Relaxed structures from a DFT study of Sb on Al's site at the antiphase boundary on (110) in AlAs (F-43m)

They can include metastable forms and reference structures, such as a clean host or a free molecule. Learned potentials proposed many of the starting structures, and made any amorphous part.

A guest at one site (Al107As108Sb), relaxed in r2SCAN:
216
Lattice="0 11.3577 0 -12.0466 0 0 0 0 36.3408" pbc="T T T"
Al -10.034 3.054 0.902
Al -6.019 3.055 0.902
Al -2.003 3.054 0.902
As -12.042 4.471 0.886
As -8.026 4.472 0.887
As -4.011 4.472 0.887
Al -10.034 8.733 0.902
Al -6.019 8.733 0.903
Al -2.003 8.733 0.902
As -12.042 10.151 0.887
As -8.026 10.151 0.887
As -4.011 10.15 0.887
Al -12.042 0.218 2.883
Al -8.026 0.217 2.883
Al -4.011 0.217 2.883
As -10.034 1.633 2.919
As -6.019 1.634 2.919
As -2.003 1.633 2.919
Al -12.042 5.896 2.88
Al -8.027 5.895 2.884
Al -4.011 5.895 2.884
As -10.034 7.312 2.92
As -6.019 7.311 2.92
As -2.003 7.312 2.919
Al -10.033 3.074 4.923
Al -6.019 3.075 4.923
Al -2.003 3.075 4.921
As -12.042 4.478 4.867
As -8.027 4.479 4.875
As -4.011 4.479 4.874
Al -10.034 8.756 4.921
Al -6.019 8.754 4.923
Al -2.003 8.756 4.92
As -12.042 10.16 4.873
As -8.025 10.159 4.874
As -4.012 10.159 4.872
As -10.034 1.54 6.885
As -6.019 1.542 6.884
As -2.004 1.539 6.882
As -10.034 7.223 6.881
As -6.018 7.218 6.883
As -2.002 7.222 6.88
Al -12.041 0.081 6.976
Al -8.026 0.081 6.976
Al -4.012 0.081 6.974
Al -12.041 5.763 6.963
Al -8.028 5.762 6.975
Al -4.009 5.762 6.974
Al -12.041 4.169 8.934
As -10.034 2.711 9.049
As -6.02 2.722 9.042
As -2.003 2.713 9.043
Al -8.031 4.174 8.953
Al -4.009 4.176 8.954
As -10.033 8.391 9.047
As -6.018 8.387 9.048
As -2.003 8.392 9.044
Al -8.023 9.848 8.954
Al -4.013 9.85 8.952
Al -12.041 9.85 8.956
Al -10.024 1.174 11.013
Al -6.021 1.193 11.005
Al -2.003 1.173 11
As -12.044 5.455 11.031
Al -10.028 6.854 11.006
Al -6.023 6.854 11.012
Al -2.009 6.86 11.004
As -8.016 11.134 11.049
As -4.021 11.143 11.046
As -8.027 5.445 11.06
As -4.012 5.45 11.059
As -12.037 11.134 11.055
As -10.013 2.588 13.032
As -6.024 2.616 13.022
As -2.009 2.613 13.011
Al -12.017 3.976 12.971
Al -4.022 4.034 13.049
As -10.021 8.316 12.996
As -6.032 8.291 13.018
As -2.022 8.338 12.981
Al -12.036 9.722 13.047
Al -4.041 9.722 13.03
Al -8.031 4.039 13.058
Al -8.022 9.738 13.052
As -11.976 5.586 14.81
Al -1.997 1.12 14.973
Al -6.037 1.197 15.048
As -4.003 5.449 15.048
Al -9.937 6.925 15.026
Al -6.013 6.867 15.041
Al -2.02 6.922 14.995
As -12.01 11.129 15.049
As -4.036 11.118 15.044
Al -10.032 1.257 15.135
As -8.006 5.437 15.073
As -8.043 11.144 15.059
As -2.198 2.402 17.06
As -6.097 2.614 17.06
As -10.248 2.742 17.06
Al -8.153 3.972 17.06
Al -4.093 4.019 17.06
Sb -0.942 4.708 17.06
As -10.026 8.307 17.06
As -6.011 8.287 17.06
As -1.991 8.297 17.06
Al -12.044 9.729 17.06
Al -8.009 9.729 17.06
Al -4.007 9.712 17.06
Al -10.032 1.257 18.984
As -8.006 5.437 19.046
Al -1.997 1.12 19.146
Al -6.037 1.197 19.072
As -4.003 5.449 19.072
Al -9.937 6.925 19.093
Al -6.013 6.867 19.079
Al -2.02 6.922 19.125
As -12.01 11.129 19.07
As -8.043 11.144 19.061
As -4.036 11.118 19.076
As -11.976 5.586 19.31
As -10.013 2.588 21.088
As -6.024 2.616 21.097
As -2.009 2.613 21.108
Al -12.017 3.976 21.149
Al -8.031 4.039 21.061
Al -4.022 4.034 21.071
As -10.021 8.316 21.124
As -6.032 8.291 21.102
As -2.022 8.338 21.139
Al -12.036 9.722 21.072
Al -8.022 9.738 21.067
Al -4.041 9.722 21.09
Al -10.024 1.174 23.106
Al -6.021 1.193 23.115
Al -2.003 1.173 23.119
As -8.027 5.445 23.06
As -12.044 5.455 23.089
As -4.012 5.45 23.061
Al -10.028 6.854 23.114
Al -6.023 6.854 23.108
Al -2.009 6.86 23.115
As -12.037 11.134 23.065
As -8.016 11.134 23.07
As -4.021 11.143 23.073
As -10.034 2.711 25.071
As -6.02 2.722 25.077
As -2.003 2.713 25.077
As -10.033 8.391 25.073
As -6.018 8.387 25.071
As -2.003 8.392 25.075
Al -12.041 4.168 25.186
Al -8.031 4.174 25.166
Al -4.009 4.176 25.166
Al -8.023 9.848 25.166
Al -4.013 9.85 25.167
Al -12.041 9.85 25.164
Al -12.041 0.081 27.144
Al -8.026 0.081 27.144
Al -4.012 0.081 27.146
Al -8.028 5.762 27.145
Al -4.009 5.762 27.146
As -10.034 1.54 27.235
As -6.019 1.542 27.235
As -2.004 1.539 27.238
Al -12.041 5.763 27.156
As -10.034 7.223 27.238
As -6.018 7.218 27.236
As -2.002 7.222 27.24
Al -10.034 3.074 29.196
Al -6.019 3.075 29.197
Al -2.003 3.075 29.198
As -8.027 4.479 29.245
As -4.011 4.479 29.245
Al -10.034 8.756 29.198
Al -6.019 8.754 29.197
Al -2.003 8.756 29.199
As -12.042 10.16 29.246
As -8.026 10.159 29.246
As -4.012 10.159 29.247
As -12.042 4.478 29.252
Al -12.042 0.218 31.237
Al -8.026 0.217 31.236
Al -4.011 0.217 31.237
As -10.034 1.633 31.2
As -6.019 1.634 31.2
As -2.003 1.633 31.201
Al -12.042 5.896 31.239
Al -8.027 5.895 31.235
Al -4.011 5.895 31.236
As -10.034 7.312 31.2
As -6.019 7.311 31.199
As -2.003 7.312 31.201
Al -10.034 3.054 33.217
Al -6.019 3.055 33.217
Al -2.003 3.054 33.217
As -12.042 4.471 33.234
As -8.026 4.472 33.232
As -4.011 4.472 33.232
Al -10.034 8.733 33.217
Al -6.019 8.733 33.217
Al -2.003 8.733 33.217
As -12.042 10.151 33.232
As -8.026 10.15 33.232
As -4.011 10.15 33.233
Al -12.042 0.214 35.23
Al -8.026 0.214 35.23
Al -4.011 0.214 35.23
As -10.034 1.634 35.23
As -6.019 1.634 35.23
As -2.003 1.634 35.23
Al -12.042 5.894 35.23
Al -8.027 5.893 35.23
Al -4.011 5.893 35.23
As -10.034 7.313 35.23
As -6.019 7.313 35.23
As -2.003 7.313 35.23

A guest at one site (Al107As108Sb), relaxed in r2SCAN:
216
Lattice="0 11.3577 0 -12.0466 0 0 0 0 36.3408" pbc="T T T"
Al -10.039 3.055 0.9
Al -6.023 3.056 0.901
Al -2.008 3.055 0.9
As -8.031 4.473 0.886
As -4.015 4.473 0.886
As 0 4.471 0.882
Al -10.038 8.735 0.901
Al -6.023 8.733 0.901
Al -2.009 8.735 0.901
As -8.03 10.151 0.886
As -4.017 10.151 0.886
As 0 10.151 0.886
Al -8.03 0.219 2.879
Al -4.017 0.219 2.879
Al 0 0.219 2.88
As -10.038 1.633 2.916
As -6.023 1.635 2.917
As -2.009 1.633 2.916
Al -8.032 5.896 2.882
Al -4.015 5.896 2.882
Al 0 5.898 2.872
As -10.039 7.313 2.916
As -6.023 7.311 2.917
As -2.008 7.313 2.916
Al -10.039 3.075 4.917
Al -6.023 3.078 4.919
Al -2.008 3.075 4.917
As -8.032 4.481 4.872
As -4.015 4.481 4.872
As 0 4.478 4.855
Al -10.039 8.758 4.916
Al -6.023 8.754 4.918
Al -2.008 8.758 4.916
As -8.03 10.159 4.867
As -4.017 10.159 4.867
As 0 10.16 4.868
As -10.038 1.536 6.874
As -6.023 1.544 6.878
As -2.009 1.536 6.874
Al 0 5.764 6.947
As -10.04 7.226 6.875
As -6.023 7.22 6.878
As -2.007 7.226 6.875
Al -8.028 0.081 6.967
Al -4.019 0.081 6.967
Al 0 0.08 6.97
Al -8.035 5.766 6.97
Al -4.012 5.766 6.97
Al -8.038 4.176 8.946
Al -4.009 4.176 8.946
Al 0 4.165 8.906
Al -8.027 9.851 8.946
Al -4.02 9.852 8.946
As -10.04 2.711 9.034
As -6.023 2.729 9.033
As -2.007 2.711 9.034
As -10.037 8.395 9.04
As -6.023 8.386 9.044
As -2.01 8.395 9.04
Al 0 9.852 8.952
Al -10.036 1.181 11
Al -6.023 1.203 10.994
Al -2.011 1.181 11
As 0 5.449 10.993
Al -6.023 6.838 10.995
Al -10.038 6.855 10.996
Al -2.009 6.855 10.996
As -8.019 11.148 11.038
As -4.028 11.148 11.038
As -8.036 5.443 11.054
As -4.011 5.443 11.054
As 0 11.139 11.052
As -10.039 2.614 13.014
As -6.023 2.621 13.019
As -2.008 2.614 13.014
Al 0 4.034 12.973
As -10.016 8.332 12.976
As -6.023 8.269 12.997
As -2.031 8.332 12.976
Al -8 9.717 13.013
Al -4.047 9.717 13.013
Al 0 9.716 13.038
Al -8.032 4.035 13.052
Al -4.014 4.035 13.052
As 0 5.638 14.792
Al -10.013 1.143 14.999
Al -2.034 1.143 14.999
Al -6.023 1.197 15.037
Al -10.004 6.934 14.997
Al -6.023 6.871 15.036
Al -2.043 6.934 14.997
As -8.005 11.101 15.031
As -4.042 11.101 15.031
As 0 11.123 15.049
As -8.038 5.459 15.054
As -4.008 5.459 15.054
As -9.834 2.436 17.06
As -2.214 2.435 17.06
As -6.024 2.615 17.06
Al -8.004 4.042 17.06
Al -4.043 4.041 17.06
Sb -0.001 4.061 17.059
As -10.037 8.294 17.06
As -6.023 8.283 17.06
As -2.009 8.294 17.06
Al -8.026 9.712 17.06
Al -4.021 9.712 17.06
Al 0 9.713 17.06
Al -10.013 1.143 19.121
Al -2.034 1.143 19.121
Al -6.023 1.196 19.083
As -8.038 5.459 19.066
As -4.008 5.458 19.065
Al -10.004 6.934 19.122
Al -6.023 6.871 19.084
Al -2.043 6.934 19.122
As -8.005 11.101 19.089
As -4.042 11.101 19.089
As 0 11.123 19.07
As 0 5.638 19.327
As -10.039 2.614 21.105
As -6.023 2.621 21.1
As -2.008 2.614 21.105
Al -8.032 4.035 21.067
Al -4.015 4.035 21.067
Al 0 4.033 21.146
As -10.016 8.332 21.144
As -6.024 8.269 21.123
As -2.031 8.332 21.143
Al -8 9.717 21.106
Al -4.047 9.717 21.106
Al 0 9.716 21.082
Al -10.036 1.181 23.119
Al -6.023 1.202 23.125
Al -2.011 1.181 23.119
As -8.036 5.442 23.065
As -4.011 5.442 23.065
As 0 5.449 23.126
Al -6.024 6.837 23.124
Al -10.038 6.855 23.124
Al -2.009 6.855 23.124
As -8.019 11.148 23.081
As -4.028 11.148 23.081
As 0 11.138 23.068
As -10.04 2.711 25.086
As -6.023 2.729 25.087
As -2.007 2.711 25.086
As -10.037 8.394 25.08
As -6.023 8.386 25.076
As -2.01 8.394 25.08
Al -8.038 4.175 25.173
Al -4.009 4.175 25.173
Al 0 4.165 25.213
Al -8.027 9.851 25.173
Al -4.02 9.851 25.173
Al 0 9.852 25.167
Al 0 0.08 27.15
Al -8.035 5.766 27.15
Al -4.012 5.766 27.15
Al -8.028 0.081 27.152
Al -4.019 0.081 27.152
As -10.038 1.536 27.245
As -6.023 1.544 27.242
As -2.009 1.536 27.245
Al 0 5.764 27.173
As -10.04 7.226 27.244
As -6.023 7.22 27.242
As -2.007 7.226 27.244
Al -10.039 3.075 29.203
Al -6.023 3.078 29.201
Al -2.008 3.075 29.203
As -8.032 4.48 29.248
As -4.015 4.48 29.248
Al -10.039 8.758 29.204
Al -6.023 8.754 29.202
Al -2.008 8.758 29.204
As 0 4.478 29.265
As -8.03 10.159 29.253
As -4.017 10.159 29.253
As 0 10.16 29.251
Al -8.03 0.219 31.24
Al -4.017 0.219 31.24
Al 0 0.219 31.24
As -10.038 1.633 31.204
As -6.023 1.635 31.203
As -2.009 1.633 31.204
Al -8.032 5.896 31.238
Al -4.015 5.896 31.238
Al 0 5.898 31.247
As -10.039 7.313 31.204
As -6.023 7.311 31.203
As -2.008 7.313 31.204
Al -10.039 3.055 33.219
Al -6.023 3.056 33.219
Al -2.008 3.055 33.219
As -8.031 4.473 33.234
As -4.015 4.473 33.234
As 0 4.471 33.238
Al -10.038 8.735 33.219
Al -6.023 8.733 33.218
Al -2.008 8.735 33.219
As -8.03 10.151 33.234
As -4.017 10.151 33.234
As 0 10.151 33.234
Al -8.03 0.215 35.23
Al -4.016 0.215 35.23
Al 0 0.215 35.23
As -10.039 1.634 35.23
As -6.023 1.635 35.23
As -2.008 1.634 35.23
Al -8.032 5.895 35.23
Al -4.015 5.895 35.23
Al 0 5.895 35.23
As -10.039 7.314 35.23
As -6.023 7.313 35.23
As -2.008 7.314 35.23
